Relaxed structures from a DFT study of interstitial H next to interstitial H in La2O3 (P-3m1)

They can include metastable forms and reference structures, such as a clean host or a free molecule. Learned potentials proposed many of the starting structures, and made any amorphous part.

A periodic cell (H2La96O144), relaxed in r2SCAN:
242
Lattice="-11.8057 0 -12.2535 11.8057 0 -12.2535 -11.8057 -13.632 0" pbc="T T T"
O -3.932 -4.542 -23.612
La -9.839 -12.492 -22.956
La -7.873 -9.087 -22.955
La -5.899 -5.679 -22.951
O -11.806 -13.625 -21.448
O -9.839 -10.222 -21.449
O -7.874 -6.817 -21.442
O -3.945 -6.809 -21.445
O -5.9 -3.411 -21.445
O -1.965 -3.401 -21.448
La -11.806 -11.359 -19.937
La -7.87 -11.36 -19.936
La -9.84 -7.954 -19.935
La -5.909 -7.953 -19.937
La -7.873 -4.554 -19.935
La -3.941 -4.542 -19.936
La -0.003 -4.534 -19.937
La -1.968 -1.132 -19.937
La 1.969 -1.132 -19.938
O -13.771 -12.494 -19.274
O -9.838 -12.492 -19.277
O -5.903 -12.495 -19.273
O -11.808 -9.088 -19.276
O -7.873 -9.09 -19.275
O -3.943 -9.089 -19.278
O -9.841 -5.685 -19.271
O -5.904 -5.683 -19.274
O -1.97 -5.67 -19.278
O -3.932 -2.273 -19.275
O 0.001 -2.264 -19.277
O -15.735 -11.359 -17.482
O -11.804 -11.359 -17.485
O -7.87 -11.36 -17.484
O -3.935 -11.359 -17.483
O -9.84 -7.956 -17.483
O -5.907 -7.954 -17.486
O -1.98 -7.941 -17.483
O -7.873 -4.553 -17.483
O -3.94 -4.544 -17.485
O -0.005 -4.534 -17.484
O -5.902 -1.146 -17.482
O -1.968 -1.134 -17.486
O 1.969 -1.131 -17.489
La -17.691 -12.509 -16.819
La -13.768 -12.496 -16.823
La -9.837 -12.494 -16.825
La -5.903 -12.495 -16.824
La -11.808 -9.088 -16.824
La -7.872 -9.089 -16.823
La -3.939 -9.087 -16.825
La -9.841 -5.685 -16.822
La -5.904 -5.684 -16.823
La -1.97 -5.672 -16.825
La 1.967 -5.656 -16.821
La -7.869 -2.282 -16.823
La -3.931 -2.274 -16.824
La 0.001 -2.263 -16.825
La 3.936 -2.264 -16.825
O -13.771 -10.221 -15.314
O -9.838 -10.226 -15.311
O -5.904 -10.223 -15.314
O -1.961 -10.207 -15.324
O -11.808 -6.821 -15.315
O -7.871 -6.823 -15.312
O -3.945 -6.814 -15.313
O -0.02 -6.82 -15.318
O -9.839 -3.419 -15.313
O -5.907 -3.415 -15.312
O -1.972 -3.406 -15.315
O 1.968 -3.392 -15.316
O 5.905 -3.405 -15.313
O -7.887 -0.015 -15.317
O -3.927 -0.007 -15.316
O 0.002 0 -15.319
O 3.934 -0.002 -15.316
O 7.866 -0.001 -15.315
La -19.677 -11.358 -13.814
La -15.74 -11.357 -13.808
La -11.804 -11.361 -13.805
La -7.872 -11.362 -13.805
La -3.938 -11.359 -13.809
La 0.004 -11.355 -13.817
La -13.771 -7.952 -13.804
La -9.838 -7.956 -13.804
La -5.907 -7.955 -13.803
La -1.97 -7.95 -13.81
La 1.968 -7.95 -13.813
La -11.804 -4.544 -13.809
La -7.874 -4.548 -13.805
La -3.942 -4.547 -13.807
La -0.006 -4.541 -13.808
La 3.941 -4.542 -13.807
La -9.836 -1.135 -13.811
La -5.907 -1.142 -13.808
La -1.973 -1.137 -13.809
La 1.968 -1.139 -13.805
La 5.905 -1.136 -13.809
O -21.643 -12.491 -13.153
O -17.711 -12.498 -13.161
O -13.774 -12.496 -13.15
O -1.965 -12.492 -13.16
O 0.002 -9.085 -13.151
O 1.966 -5.676 -13.16
O -11.806 -2.271 -13.153
O -9.839 -12.5 -13.143
O -5.903 -12.496 -13.148
O -15.737 -9.087 -13.143
O -11.807 -9.09 -13.141
O -7.872 -9.092 -13.141
O -3.938 -9.088 -13.146
O -13.771 -5.68 -13.145
O -9.84 -5.685 -13.145
O -5.907 -5.685 -13.141
O -1.972 -5.678 -13.147
O 5.907 -5.676 -13.146
O -7.872 -2.277 -13.146
O -3.94 -2.275 -13.148
O -0.002 -2.271 -13.146
O 3.936 -2.272 -13.144
O 7.875 -2.27 -13.15
O -19.676 -11.359 -11.365
O -15.747 -11.361 -11.364
O -11.805 -11.362 -11.356
O -7.874 -11.364 -11.355
O -3.934 -11.36 -11.361
O 0 -11.356 -11.366
O -17.71 -7.953 -11.357
O -9.84 -7.957 -11.354
O -1.969 -7.953 -11.359
O 1.967 -7.949 -11.363
O -11.805 -4.54 -11.36
O -7.872 -4.545 -11.354
O -3.941 -4.546 -11.357
O -0.003 -4.545 -11.362
O 3.936 -4.545 -11.36
O -9.838 -1.131 -11.361
O -5.906 -1.136 -11.361
O -1.973 -1.14 -11.361
O 5.906 -1.139 -11.359
O 9.841 -1.131 -11.366
O -13.773 -7.951 -11.346
O -5.907 -7.957 -11.346
O 1.967 -1.14 -11.347
La -17.712 -12.496 -10.703
La -13.777 -12.498 -10.7
La -9.839 -12.499 -10.694
La -5.902 -12.498 -10.697
La -1.965 -12.493 -10.703
La -15.744 -9.091 -10.698
La -11.806 -9.091 -10.693
La -7.876 -9.094 -10.689
La -3.934 -9.089 -10.698
La 0.001 -9.086 -10.702
La -13.771 -5.675 -10.699
La -9.841 -5.682 -10.696
La -5.905 -5.682 -10.695
La -1.971 -5.68 -10.698
La 1.966 -5.678 -10.701
La -11.804 -2.268 -10.702
La -7.874 -2.272 -10.698
La -3.94 -2.274 -10.698
La -0.007 -2.274 -10.699
La 3.94 -2.275 -10.698
La 7.876 -2.269 -10.7
O -19.675 -13.627 -9.192
O -11.826 -13.627 -9.194
O -7.852 -13.629 -9.189
O -17.712 -10.228 -9.193
O -13.778 -10.246 -9.196
O -9.845 -10.231 -9.184
O -5.911 -10.242 -9.183
O -1.968 -10.225 -9.192
O -11.79 -6.801 -9.19
O -7.887 -6.818 -9.181
O -3.932 -6.815 -9.191
O -0.001 -6.815 -9.191
O -9.839 -3.397 -9.194
O -5.904 -3.407 -9.189
O -1.971 -3.411 -9.194
O 1.966 -3.425 -9.191
O -3.941 -0.001 -9.192
O 7.879 -0.002 -9.194
La -15.743 -11.361 -7.683
La -11.816 -11.367 -7.697
La -7.86 -11.384 -7.676
La -3.933 -11.361 -7.682
La -5.903 -7.952 -7.68
La -1.969 -7.953 -7.683
La -13.792 -7.94 -7.688
La -9.851 -7.93 -7.676
La -0.002 -4.552 -7.682
La -7.869 -4.539 -7.682
La -3.936 -4.544 -7.682
La 1.966 -1.16 -7.686
La -5.902 -1.134 -7.683
La -1.969 -1.138 -7.683
La 5.904 -1.144 -7.682
O -9.839 -12.553 -7.039
O -13.776 -12.498 -7.025
O -5.892 -12.507 -7.023
O -11.854 -9.06 -7.041
O -7.855 -9.08 -7.018
O -3.937 -9.089 -7.023
O -9.84 -5.663 -7.025
O -5.904 -5.68 -7.023
O -1.97 -5.682 -7.021
O -7.87 -2.267 -7.023
O -3.936 -2.273 -7.022
O -0.006 -2.28 -7.023
O 3.939 -2.282 -7.023
H -9.527 -10.046 -6.224
H -10.15 -10.403 -6.031
O -11.822 -11.368 -5.235
O -7.823 -11.388 -5.212
O -5.902 -7.95 -5.228
O -1.968 -7.953 -5.233
O -9.838 -7.895 -5.214
O -7.865 -4.536 -5.231
O -3.936 -4.544 -5.231
O -0.002 -4.549 -5.23
O 1.968 -1.153 -5.228
O -5.901 -1.134 -5.232
O -1.968 -1.136 -5.23
La -13.774 -12.496 -4.573
La -9.826 -12.518 -4.577
La -11.817 -9.065 -4.577
La -7.861 -9.082 -4.556
La -3.934 -9.087 -4.57
La -5.903 -5.678 -4.571
La -1.97 -5.682 -4.57
La -3.936 -2.272 -4.571
La -0.003 -2.278 -4.571
O -11.79 -13.63 -3.072
O -9.832 -10.218 -3.07
O -5.899 -10.203 -3.057
O -7.852 -6.821 -3.059
O -3.931 -6.815 -3.061
O -1.968 -3.41 -3.064
La -5.901 -7.95 -1.553
La -3.932 -4.543 -1.555
La -1.967 -1.134 -1.558
O -7.873 -9.087 -0.897

A periodic cell (H2La96O144, charge -2), relaxed in r2SCAN:
242
Lattice="-11.8057 0 -12.2535 11.8057 0 -12.2535 -11.8057 -13.632 0" pbc="T T T"
O -3.926 -4.538 -23.614
La -9.84 -12.486 -22.975
La -7.879 -9.093 -22.975
La -5.885 -5.68 -22.96
O -11.806 -13.608 -21.452
O -9.851 -10.218 -21.466
O -5.951 -10.209 -21.486
O -3.976 -6.792 -21.469
O -1.968 -3.385 -21.458
O -7.898 -6.814 -21.439
O -5.899 -3.413 -21.447
La -11.806 -11.36 -19.947
La -7.862 -11.36 -19.944
La -9.851 -7.957 -19.936
La -5.962 -7.93 -19.943
La -7.878 -4.548 -19.932
La -3.945 -4.538 -19.941
La -0.001 -4.547 -19.943
La -1.969 -1.126 -19.948
La 1.968 -1.126 -19.948
O -13.771 -12.488 -19.283
O -9.842 -12.488 -19.283
O -5.903 -12.493 -19.305
O -11.807 -9.092 -19.268
O -7.892 -9.092 -19.267
O -4.055 -9.038 -19.308
O -9.839 -5.691 -19.261
O -5.912 -5.67 -19.266
O -1.977 -5.661 -19.298
O -3.932 -2.264 -19.285
O -0.001 -2.259 -19.29
O -15.721 -11.356 -17.493
O -11.806 -11.356 -17.491
O -7.892 -11.356 -17.493
O -4.055 -11.41 -17.452
O -9.842 -7.96 -17.477
O -5.903 -7.956 -17.455
O -7.875 -4.552 -17.475
O -3.948 -4.53 -17.491
O -0.001 -4.51 -17.498
O -5.895 -1.146 -17.494
O -1.968 -1.125 -17.499
O 1.966 -1.125 -17.499
O -1.957 -7.839 -17.434
La -3.857 -9.124 -16.885
La -17.651 -12.518 -16.817
La -13.762 -12.491 -16.824
La -9.851 -12.491 -16.824
La -5.962 -12.518 -16.817
La -11.806 -9.088 -16.813
La -7.862 -9.088 -16.815
La -9.838 -5.69 -16.812
La -5.898 -5.691 -16.818
La -1.964 -5.63 -16.82
La 1.963 -5.63 -16.82
La -7.863 -2.278 -16.819
La -3.929 -2.268 -16.828
La 3.927 -2.268 -16.828
La -0.001 -2.247 -16.831
O -11.806 -13.622 -15.331
O -17.662 -10.24 -15.274
O -13.762 -10.231 -15.294
O -9.851 -10.231 -15.294
O -5.951 -10.24 -15.274
O -1.994 -10.223 -15.33
O -11.806 -6.84 -15.308
O -7.886 -6.825 -15.312
O -3.949 -6.777 -15.287
O -0.001 -6.74 -15.252
O -9.839 -3.431 -15.302
O -5.908 -3.403 -15.313
O -1.975 -3.375 -15.326
O 1.974 -3.375 -15.326
O 5.906 -3.403 -15.313
O -7.831 -0.024 -15.291
O -3.909 -0.002 -15.321
O 3.908 -0.002 -15.321
O 7.83 -0.024 -15.291
La -0.001 -11.369 -13.859
La -1.958 -7.938 -13.851
La 1.956 -7.938 -13.851
La -19.658 -11.361 -13.825
La -15.734 -11.355 -13.785
La -11.806 -11.358 -13.771
La -7.879 -11.355 -13.785
La -3.955 -11.361 -13.825
La -13.773 -7.962 -13.785
La -9.84 -7.962 -13.785
La -5.895 -7.96 -13.827
La -0.001 -4.551 -13.804
La -11.806 -4.546 -13.8
La -7.889 -4.546 -13.803
La -3.953 -4.548 -13.807
La 3.952 -4.548 -13.807
La -9.855 -1.124 -13.829
La -5.923 -1.136 -13.8
La -1.977 -1.136 -13.798
La 1.975 -1.136 -13.798
La 5.921 -1.136 -13.8
O -21.638 -12.485 -13.171
O -1.975 -12.485 -13.171
O -3.929 -9.088 -13.168
O -0.001 -9.094 -13.186
O -5.922 -5.68 -13.152
O 5.92 -5.68 -13.152
O -17.694 -12.499 -13.133
O -13.764 -12.502 -13.119
O -9.849 -12.502 -13.119
O -5.919 -12.499 -13.133
O -15.743 -9.086 -13.129
O -11.806 -9.09 -13.111
O -7.87 -9.086 -13.129
O -13.766 -5.695 -13.136
O -9.847 -5.695 -13.136
O -1.979 -5.664 -13.15
O 1.977 -5.664 -13.15
O -11.807 -2.285 -13.141
O -7.882 -2.278 -13.146
O -3.947 -2.269 -13.145
O -0.001 -2.263 -13.149
O 3.945 -2.269 -13.145
O 7.88 -2.278 -13.146
O -19.676 -11.363 -11.378
O -3.937 -11.362 -11.378
O -0.001 -11.359 -11.396
O -17.725 -7.949 -11.373
O -5.888 -7.949 -11.373
O -1.958 -7.946 -11.387
O 1.957 -7.946 -11.387
O -0.001 -4.554 -11.358
O -11.806 -4.532 -11.366
O -7.882 -4.538 -11.361
O -3.947 -4.547 -11.361
O 3.945 -4.547 -11.361
O -1.979 -1.152 -11.357
O 1.977 -1.152 -11.357
O -9.847 -1.121 -11.371
O -5.922 -1.136 -11.354
O 5.92 -1.136 -11.354
O 9.845 -1.121 -11.371
O -15.734 -11.36 -11.339
O -11.807 -11.355 -11.32
O -7.879 -11.36 -11.338
O -13.781 -7.963 -11.336
O -9.832 -7.963 -11.336
La -17.7 -12.488 -10.68
La -13.764 -12.51 -10.655
La -9.849 -12.51 -10.655
La -5.912 -12.488 -10.68
La -1.967 -12.486 -10.722
La -15.761 -9.087 -10.681
La -7.852 -9.087 -10.681
La -3.929 -9.093 -10.722
La -0.001 -9.091 -10.735
La -13.758 -5.692 -10.678
La -9.855 -5.692 -10.678
La -5.923 -5.68 -10.707
La -1.977 -5.68 -10.708
La 1.975 -5.68 -10.708
La -11.807 -2.27 -10.706
La -7.889 -2.27 -10.703
La -3.953 -2.268 -10.699
La -0.001 -2.265 -10.703
La 3.952 -2.268 -10.699
La 7.887 -2.27 -10.703
La -11.807 -9.079 -10.647
O -11.807 -6.745 -9.272
O -0.001 -0.076 -9.255
O -19.692 -13.623 -9.194
O -3.921 -13.623 -9.194
O -13.8 -10.225 -9.176
O -9.813 -10.225 -9.176
O -5.856 -10.209 -9.233
O -1.956 -10.218 -9.213
O -7.831 -6.792 -9.216
O -3.909 -6.814 -9.186
O -0.001 -6.826 -9.175
O -9.839 -3.385 -9.204
O -5.908 -3.413 -9.193
O -1.975 -3.441 -9.18
O 1.974 -3.441 -9.18
O -3.948 -0.039 -9.219
O 3.947 -0.039 -9.219
La -3.945 -11.36 -7.691
La -1.956 -7.957 -7.683
La -5.846 -7.93 -7.689
La -0.001 -4.569 -7.676
La -7.863 -4.538 -7.687
La -3.929 -4.548 -7.679
La -1.964 -1.186 -7.687
La 1.962 -1.186 -7.687
La -5.898 -1.126 -7.689
La 5.897 -1.126 -7.689
La -15.663 -11.324 -7.621
La -11.806 -11.283 -7.55
La -7.95 -11.325 -7.621
La -13.828 -7.987 -7.631
La -9.785 -7.987 -7.631
O -13.763 -12.609 -7.072
O -9.85 -12.609 -7.072
O -5.904 -12.493 -7.051
O -7.753 -9.038 -7.054
O -11.807 -8.933 -7.127
O -3.915 -9.092 -7.013
O -9.83 -5.661 -7.044
O -5.895 -5.67 -7.013
O -1.968 -5.691 -7.007
O -7.875 -2.264 -7.032
O -3.949 -2.286 -7.016
O -0.001 -2.306 -7.008
O 3.947 -2.286 -7.016
H -13.774 -10.224 -6.126
H -9.839 -10.224 -6.127
O -7.753 -11.411 -5.199
O -5.904 -7.956 -5.202
O -1.965 -7.96 -5.224
O -9.85 -7.839 -5.18
O -3.933 -4.552 -5.221
O -0.001 -4.557 -5.217
O -7.859 -4.53 -5.237
O -1.977 -1.155 -5.209
O 1.976 -1.155 -5.209
O -5.912 -1.146 -5.24
O -11.806 -11.515 -5.126
La -11.807 -9.166 -4.703
La -13.828 -12.461 -4.622
La -9.785 -12.461 -4.622
La -7.95 -9.124 -4.632
La -3.945 -9.088 -4.562
La -5.909 -5.691 -4.564
La -1.969 -5.69 -4.558
La -3.945 -2.278 -4.565
La -0.001 -2.269 -4.563
O -9.813 -10.223 -3.076
O -3.921 -6.825 -3.059
O -7.859 -6.777 -3.034
O -1.968 -3.431 -3.049
O -0.001 -0.071 -2.982
La -5.913 -7.96 -1.573
La -1.953 -1.124 -1.575
La -3.918 -4.546 -1.55
O -7.879 -9.088 -0.914
